Relaxed structures from a DFT study of the etch step *Hf + *OH + HF(g) → *Hf-F + H2O(g) (HF turning OH into H2O) on hydroxylated monoclinic HfO2(001), with 7.6 bridging OH per nm²

They can include metastable forms and reference structures, such as a clean host or a free molecule. Learned potentials proposed many of the starting structures, and made any amorphous part.

A slab (FH15Hf32O71), relaxed in r2SCAN+rVV10 with the first 36 atoms held:
119
Lattice="10.179 0 0 0 10.3684 0 0 0 25" pbc="T T F"
H 3.29 1.96 6
H 8.38 1.96 6
H 3.29 7.15 6
H 8.38 7.15 6
O 3.83 1.32 6.47
O 8.92 1.32 6.47
O 3.83 6.51 6.47
O 8.92 6.51 6.47
H 0.56 0.19 6.64
H 5.65 0.19 6.64
H 0.56 5.38 6.64
H 5.65 5.37 6.64
O 4.34 3.89 6.77
O 9.43 3.88 6.77
O 4.34 9.07 6.77
O 9.43 9.07 6.77
O 1.19 0.79 7.1
O 6.28 0.79 7.1
O 1.19 5.98 7.1
O 6.28 5.97 7.1
Hf 2.99 4.97 7.69
Hf 8.08 4.97 7.69
Hf 2.99 10.15 7.69
Hf 8.08 10.15 7.69
Hf 5.07 2.41 7.92
Hf 10.16 2.41 7.92
Hf 5.07 7.59 7.92
Hf 10.16 7.59 7.92
O 1.73 3.44 8.22
O 6.82 3.44 8.22
O 1.73 8.62 8.22
O 6.82 8.62 8.22
O 3.59 1.22 9.03
O 8.68 1.22 9.03
O 3.59 6.41 9.03
O 8.68 6.41 9.03
O 4.033 3.886 9.309
O 9.121 3.886 9.31
O 4.033 9.068 9.31
O 9.123 9.069 9.31
O 0.815 1.642 9.833
O 5.904 1.642 9.83
O 0.816 6.823 9.83
O 5.906 6.822 9.831
Hf 2.463 2.769 10.203
Hf 7.551 2.769 10.202
Hf 2.461 7.955 10.202
Hf 7.553 7.953 10.202
Hf 4.699 0.217 10.654
Hf 9.789 0.217 10.654
Hf 4.7 5.401 10.654
Hf 9.79 5.401 10.654
O 1.298 4.255 10.947
O 1.296 9.441 10.948
O 6.385 9.44 10.947
O 6.385 4.253 10.951
O 3.13 1.325 11.598
O 8.219 1.326 11.596
O 3.13 6.51 11.596
O 8.219 6.508 11.596
O 3.624 3.836 11.879
O 8.711 3.84 11.878
O 3.621 9.024 11.878
O 8.71 9.021 11.876
O 0.362 0.907 12.533
O 5.456 0.906 12.53
O 0.366 6.089 12.526
O 5.451 6.088 12.532
Hf 2.057 4.947 12.819
Hf 7.143 4.947 12.823
Hf 2.054 10.132 12.822
Hf 7.145 10.129 12.817
Hf 4.289 2.396 13.276
Hf 9.38 2.405 13.27
Hf 4.283 7.583 13.271
Hf 9.378 7.578 13.271
O 0.86 3.511 13.627
O 5.951 3.504 13.634
O 0.857 8.693 13.625
O 5.947 8.694 13.626
O 2.714 1.279 14.173
O 7.807 1.28 14.17
O 2.71 6.463 14.169
O 7.797 6.468 14.167
O 3.173 3.943 14.442
O 8.262 3.952 14.446
O 3.169 9.128 14.443
O 8.265 9.125 14.442
O 5.01 1.742 15.273
O 10.087 1.761 15.263
O 4.999 6.942 15.258
O 10.09 6.929 15.257
Hf 1.679 2.764 15.546
Hf 6.77 2.757 15.548
Hf 1.668 7.943 15.546
Hf 6.757 7.939 15.539
Hf 3.744 0.209 15.799
Hf 8.845 0.221 15.771
Hf 3.744 5.4 15.791
Hf 8.823 5.41 15.803
O 0.47 4.391 16.343
O 5.567 4.393 16.332
O 0.473 9.587 16.323
O 5.571 9.571 16.364
O 2.402 1.301 16.718
O 7.496 1.272 16.72
O 2.401 6.483 16.716
O 7.443 6.471 16.702
H 1.087 4.987 16.814
H 6.185 5.008 16.779
H 1.086 10.17 16.812
H 6.201 10.21 16.761
F 8.015 9.027 16.917
O 8 3.843 16.999
O 2.912 3.856 16.998
O 2.905 9.037 16.999
H 3.438 3.214 17.481
H 8.537 3.214 17.486
H 3.414 8.397 17.501

A slab (FH15Hf32O71), relaxed in r2SCAN+rVV10 with the first 36 atoms held:
119
Lattice="10.179 0 0 0 10.3684 0 0 0 25" pbc="T T F"
H 3.29 1.96 6
H 8.38 1.96 6
H 3.29 7.15 6
H 8.38 7.15 6
O 3.83 1.32 6.47
O 8.92 1.32 6.47
O 3.83 6.51 6.47
O 8.92 6.51 6.47
H 0.56 0.19 6.64
H 5.65 0.19 6.64
H 0.56 5.38 6.64
H 5.65 5.37 6.64
O 4.34 3.89 6.77
O 9.43 3.88 6.77
O 4.34 9.07 6.77
O 9.43 9.07 6.77
O 1.19 0.79 7.1
O 6.28 0.79 7.1
O 1.19 5.98 7.1
O 6.28 5.97 7.1
Hf 2.99 4.97 7.69
Hf 8.08 4.97 7.69
Hf 2.99 10.15 7.69
Hf 8.08 10.15 7.69
Hf 5.07 2.41 7.92
Hf 10.16 2.41 7.92
Hf 5.07 7.59 7.92
Hf 10.16 7.59 7.92
O 1.73 3.44 8.22
O 6.82 3.44 8.22
O 1.73 8.62 8.22
O 6.82 8.62 8.22
O 3.59 1.22 9.03
O 8.68 1.22 9.03
O 3.59 6.41 9.03
O 8.68 6.41 9.03
O 4.032 3.886 9.311
O 9.121 3.887 9.31
O 4.034 9.068 9.309
O 9.122 9.069 9.31
O 0.815 1.642 9.832
O 5.905 1.641 9.827
O 0.817 6.821 9.829
O 5.906 6.821 9.83
Hf 2.463 2.769 10.204
Hf 7.551 2.769 10.202
Hf 2.462 7.954 10.202
Hf 7.552 7.954 10.202
Hf 4.7 0.217 10.652
Hf 9.789 0.217 10.652
Hf 4.699 5.401 10.655
Hf 9.79 5.402 10.654
O 6.385 4.254 10.95
O 1.298 9.442 10.943
O 6.384 9.438 10.947
O 1.295 4.252 10.951
O 3.13 1.325 11.599
O 8.219 1.326 11.598
O 3.13 6.51 11.598
O 8.219 6.509 11.598
O 3.62 3.837 11.882
O 8.713 3.838 11.879
O 3.624 9.023 11.874
O 8.709 9.022 11.876
O 0.366 0.911 12.527
O 5.459 0.912 12.522
O 0.366 6.094 12.524
O 5.455 6.093 12.529
Hf 2.053 4.945 12.82
Hf 7.144 4.946 12.821
Hf 2.056 10.132 12.817
Hf 7.145 10.133 12.816
Hf 4.286 2.39 13.279
Hf 9.385 2.402 13.273
Hf 4.293 7.587 13.27
Hf 9.372 7.579 13.272
O 0.854 3.519 13.636
O 5.942 3.515 13.63
O 0.852 8.697 13.616
O 5.943 8.703 13.63
O 2.703 1.276 14.178
O 7.81 1.279 14.174
O 2.709 6.469 14.17
O 7.794 6.464 14.172
O 8.26 3.943 14.443
O 3.167 9.128 14.435
O 8.253 9.133 14.442
O 3.173 3.945 14.452
O 5.014 1.735 15.249
O 10.101 6.914 15.248
O 10.11 1.733 15.272
O 5.006 6.94 15.263
Hf 6.757 2.765 15.54
Hf 1.693 7.924 15.512
Hf 6.763 7.957 15.549
Hf 1.685 2.77 15.566
Hf 3.723 0.221 15.809
Hf 8.826 0.236 15.785
Hf 3.749 5.403 15.796
Hf 8.83 5.401 15.793
F 0.403 9.492 16.201
O 5.566 4.394 16.341
O 0.463 4.387 16.359
O 5.544 9.567 16.366
O 7.483 1.303 16.715
O 2.489 1.386 16.74
O 2.401 6.489 16.712
O 7.502 6.503 16.723
H 1.083 4.978 16.831
H 6.182 4.973 16.831
H 6.163 10.161 16.834
O 2.91 3.904 17.026
O 7.99 3.859 17.001
O 2.825 9.053 16.979
O 8.017 9.06 17.005
H 3.422 3.223 17.472
H 8.518 3.221 17.487
H 3.324 8.424 17.506
H 8.513 8.392 17.483

A slab (FH15Hf32O71), relaxed in r2SCAN+rVV10 with the first 36 atoms held:
119
Lattice="10.179 0 0 0 10.3684 0 0 0 25" pbc="T T F"
H 3.292 1.962 6
H 8.381 1.962 6.001
H 3.289 7.146 6
H 8.379 7.145 6
O 3.831 1.323 6.473
O 8.92 1.323 6.473
O 3.829 6.508 6.472
O 8.919 6.507 6.472
H 0.565 0.193 6.641
H 5.654 0.192 6.641
H 0.564 5.377 6.64
H 5.653 5.374 6.643
O 4.339 3.886 6.775
O 9.429 3.885 6.775
O 4.34 9.069 6.774
O 9.429 9.069 6.774
O 1.188 0.791 7.1
O 6.277 0.791 7.099
O 1.187 5.975 7.099
O 6.276 5.973 7.1
Hf 2.993 4.966 7.691
Hf 8.083 4.966 7.691
Hf 2.994 10.15 7.691
Hf 8.083 10.15 7.691
Hf 5.069 2.405 7.925
Hf 10.159 2.406 7.924
Hf 5.069 7.59 7.924
Hf 10.158 7.59 7.924
O 1.733 3.438 8.218
O 6.823 3.437 8.218
O 1.733 8.621 8.218
O 6.823 8.621 8.218
O 3.591 1.225 9.029
O 8.681 1.225 9.029
O 3.591 6.409 9.028
O 8.681 6.409 9.028
O 4.034 3.887 9.313
O 9.121 3.886 9.315
O 4.034 9.071 9.313
O 9.122 9.072 9.313
O 0.816 1.643 9.833
O 5.907 1.638 9.83
O 0.815 6.827 9.832
O 5.908 6.821 9.828
Hf 2.464 2.771 10.203
Hf 7.551 2.77 10.204
Hf 2.461 7.956 10.202
Hf 7.552 7.955 10.202
Hf 4.699 0.219 10.656
Hf 9.789 0.22 10.655
Hf 4.7 5.404 10.654
Hf 9.789 5.402 10.655
O 1.3 4.258 10.944
O 1.296 9.443 10.946
O 6.381 4.25 10.956
O 6.381 9.435 10.953
O 3.131 1.328 11.601
O 8.219 1.329 11.6
O 3.131 6.512 11.596
O 8.22 6.512 11.596
O 3.627 3.838 11.882
O 8.708 3.843 11.884
O 3.621 9.027 11.88
O 8.709 9.026 11.877
O 0.364 0.91 12.53
O 5.462 0.918 12.523
O 0.367 6.088 12.524
O 5.459 6.104 12.523
Hf 2.058 4.95 12.818
Hf 7.139 4.945 12.825
Hf 2.054 10.132 12.82
Hf 7.145 10.13 12.821
Hf 4.294 2.4 13.278
Hf 9.378 2.401 13.278
Hf 4.281 7.583 13.277
Hf 9.38 7.581 13.266
O 0.857 3.518 13.622
O 5.941 3.519 13.648
O 0.858 8.691 13.615
O 5.931 8.724 13.646
O 2.718 1.279 14.178
O 7.792 1.272 14.178
O 2.704 6.464 14.168
O 7.794 6.471 14.166
O 3.172 3.942 14.446
O 3.158 9.132 14.448
O 8.277 9.105 14.448
O 8.259 3.947 14.457
O 10.095 1.769 15.245
O 5.007 6.915 15.237
O 5.029 1.711 15.283
O 10.089 6.934 15.255
Hf 1.664 2.781 15.543
Hf 6.775 7.923 15.522
Hf 1.661 7.954 15.543
Hf 6.773 2.773 15.578
Hf 3.715 0.235 15.796
Hf 8.821 0.231 15.778
Hf 3.741 5.404 15.793
Hf 8.826 5.41 15.804
O 0.472 4.401 16.344
F 5.416 9.44 16.291
O 0.453 9.587 16.308
O 5.55 4.385 16.362
O 2.389 1.322 16.721
O 2.416 6.509 16.719
O 7.433 6.46 16.692
O 7.594 1.388 16.754
H 1.085 4.984 16.833
H 6.174 5.002 16.799
H 1.053 10.147 16.834
O 2.898 3.871 17.006
O 8.002 3.901 17.033
O 2.871 9.072 17.02
O 7.855 9.109 16.952
H 3.421 3.228 17.489
H 8.532 3.221 17.457
H 3.376 8.398 17.482
H 7.341 9.499 17.664
